Relaxed structures: Fm-3m NaCl(100) on Pnma CaZrO3(010)

2 cells of NaCl(100) on 1 of CaZrO3(010), with [010] along [001]; the film is strained by +3.9% and +0.4% in the plane and −0.6% along its normal. The learned potential PET-MAD placed the film on the substrate, for up to three pairs of terminations. DFT then relaxed up to 6 Å on each side of the interface, with the rest of the substrate held and the rest of the film rigid, and the same atoms of each slab alone.

The interface (10 Ca, 14 Cl, 14 Na, 30 O and 10 Zr atoms), relaxed in r2SCAN+rVV10:
78
Lattice="5.572 0 0 0 5.7655 0 0 0 50.4" pbc="T T F"
O 3.321 2.58 6.667
O 5.037 5.459 6.667
Ca 2.929 0.346 6.846
Ca 5.432 3.229 6.847
O 1.045 1.763 8.187
O 1.741 4.645 8.185
Zr 0.021 0.01 8.602
Zr 2.767 2.892 8.602
O 3.823 1.065 9.026
O 4.538 3.946 9.023
O 0.596 0.247 10.645
O 2.19 3.131 10.645
Ca 5.514 2.579 10.65
Ca 2.843 5.461 10.651
O 3.882 1.151 12.175
O 4.475 4.034 12.175
Zr 0 0 12.629
Zr 2.786 2.883 12.629
O 1.096 1.732 13.083
O 1.69 4.615 13.083
Ca 2.711 0.302 14.628
O 3.383 2.644 14.628
Ca 0.075 3.185 14.628
O 4.975 5.527 14.628
O 1.096 1.732 16.174
O 1.69 4.615 16.174
Zr 0 0 16.628
Zr 2.786 2.883 16.628
O 3.882 1.151 17.082
O 4.475 4.034 17.082
O 0.597 0.239 18.628
Ca 5.497 2.581 18.628
O 2.189 3.122 18.628
Ca 2.861 5.464 18.628
O 3.905 1.171 20.142
O 4.453 4.053 20.142
Zr 2.784 2.87 20.613
Zr 0.002 5.753 20.613
O 1.109 1.716 21.101
O 1.677 4.599 21.101
O 3.401 2.644 22.619
O 4.956 5.527 22.619
Ca 2.663 0.274 22.713
Ca 0.123 3.156 22.713
O 1.161 1.612 24.186
O 1.624 4.494 24.186
Zr 5.479 0.013 24.551
Zr 2.879 2.896 24.551
O 3.795 1.047 24.939
O 4.563 3.93 24.94
Na 2.948 0.1 26.903
Na 5.407 2.983 26.904
Cl 0.214 0.13 27.242
Cl 2.569 3.012 27.242
Cl 2.822 0.117 29.88
Cl 5.523 3 29.88
Na 0.027 0.115 29.952
Na 2.745 2.998 29.952
Na 2.776 0.117 32.677
Cl 5.561 0.117 32.677
Cl 2.776 3 32.677
Na 5.561 3 32.677
Cl 2.776 0.117 35.436
Na 5.561 0.117 35.436
Na 2.776 3 35.436
Cl 5.561 3 35.436
Na 2.776 0.117 38.195
Cl 5.561 0.117 38.195
Cl 2.776 3 38.195
Na 5.561 3 38.195
Cl 2.779 0.116 40.943
Cl 5.565 2.998 40.943
Na 0.002 0.124 40.974
Na 2.788 3.007 40.974
Na 2.78 0.119 43.662
Na 5.566 3.002 43.662
Cl 5.566 0.116 43.765
Cl 2.78 2.999 43.765

The strained slab of Fm-3m NaCl(100) alone (14 Cl and 14 Na atoms), relaxed in r2SCAN+rVV10:
28
Lattice="5.572 0 0 0 5.7655 0 0 0 30.24" pbc="T T F"
Cl 5.567 0.116 6.798
Cl 2.785 2.999 6.795
Na 2.785 0.118 6.901
Na 5.567 3.002 6.9
Cl 2.779 0.117 9.612
Na 5.568 0.116 9.579
Na 2.782 2.995 9.575
Cl 5.569 2.999 9.612
Na 2.78 0.118 12.358
Cl 5.566 0.118 12.358
Cl 2.78 3.001 12.358
Na 5.566 3.001 12.358
Cl 2.78 0.118 15.117
Na 5.566 0.118 15.117
Na 2.78 3.001 15.117
Cl 5.566 3.001 15.117
Na 2.78 0.118 17.875
Cl 5.566 0.118 17.875
Cl 2.78 3.001 17.875
Na 5.566 3.001 17.875
Cl 2.783 0.117 20.624
Cl 5.569 2.999 20.624
Na 0.006 0.126 20.654
Na 2.792 3.008 20.654
Na 2.784 0.12 23.343
Na 5.57 3.003 23.343
Cl 5.57 0.117 23.445
Cl 2.784 3 23.445

The interface (10 Ca, 14 Cl, 14 Na, 30 O and 10 Zr atoms), relaxed in r2SCAN+rVV10:
78
Lattice="5.572 0 0 0 5.7655 0 0 0 50.4" pbc="T T F"
O 3.847 1.101 6.532
O 4.512 3.982 6.53
Zr 5.446 0.007 6.956
Zr 2.91 2.891 6.956
O 1.19 1.575 7.311
O 1.596 4.459 7.311
Ca 2.647 0.253 8.751
Ca 0.138 3.135 8.752
O 3.409 2.646 8.868
O 4.949 5.529 8.868
O 1.104 1.714 10.391
O 1.682 4.597 10.391
Zr 2.782 2.864 10.875
Zr 0.004 5.747 10.876
O 3.882 1.151 11.319
O 4.475 4.034 11.319
O 0.597 0.239 12.865
Ca 5.497 2.581 12.865
O 2.189 3.122 12.865
Ca 2.861 5.464 12.865
O 3.882 1.151 14.41
O 4.475 4.034 14.41
Zr 0 0 14.864
Zr 2.786 2.883 14.864
O 1.096 1.732 15.318
O 1.69 4.615 15.318
Ca 2.711 0.302 16.864
O 3.383 2.644 16.864
Ca 0.075 3.185 16.864
O 4.975 5.527 16.864
O 1.096 1.732 18.41
O 1.69 4.615 18.41
Zr 0 0 18.864
Zr 2.786 2.883 18.864
O 3.882 1.151 19.318
O 4.475 4.034 19.318
Ca 5.508 2.581 20.846
Ca 2.848 5.463 20.846
O 0.596 0.242 20.855
O 2.189 3.126 20.854
O 3.838 1.094 22.464
O 4.517 3.977 22.464
Zr 0.021 0.015 22.882
Zr 2.763 2.897 22.882
O 1.044 1.773 23.274
O 1.738 4.655 23.275
Ca 2.906 0.332 24.639
Ca 5.449 3.215 24.639
O 3.277 2.613 24.85
O 5.077 5.496 24.85
Na 2.898 2.861 27.136
Na 5.451 5.744 27.136
Cl 0.121 2.821 27.342
Cl 2.655 5.703 27.341
Cl 2.805 2.836 30.019
Cl 5.533 5.719 30.018
Na 0.016 2.838 30.068
Na 2.75 5.721 30.068
Na 2.772 2.835 32.806
Cl 5.558 2.835 32.806
Cl 2.772 5.718 32.806
Na 5.558 5.718 32.806
Cl 2.772 2.835 35.565
Na 5.558 2.835 35.565
Na 2.772 5.718 35.565
Cl 5.558 5.718 35.565
Na 2.772 2.835 38.324
Cl 5.558 2.835 38.324
Cl 2.772 5.718 38.324
Na 5.558 5.718 38.324
Cl 2.775 2.834 41.072
Na 5.57 2.842 41.102
Na 2.784 5.725 41.102
Cl 5.561 5.716 41.072
Na 2.776 2.837 43.791
Na 5.562 5.72 43.791
Cl 5.562 2.834 43.893
Cl 2.776 5.717 43.893
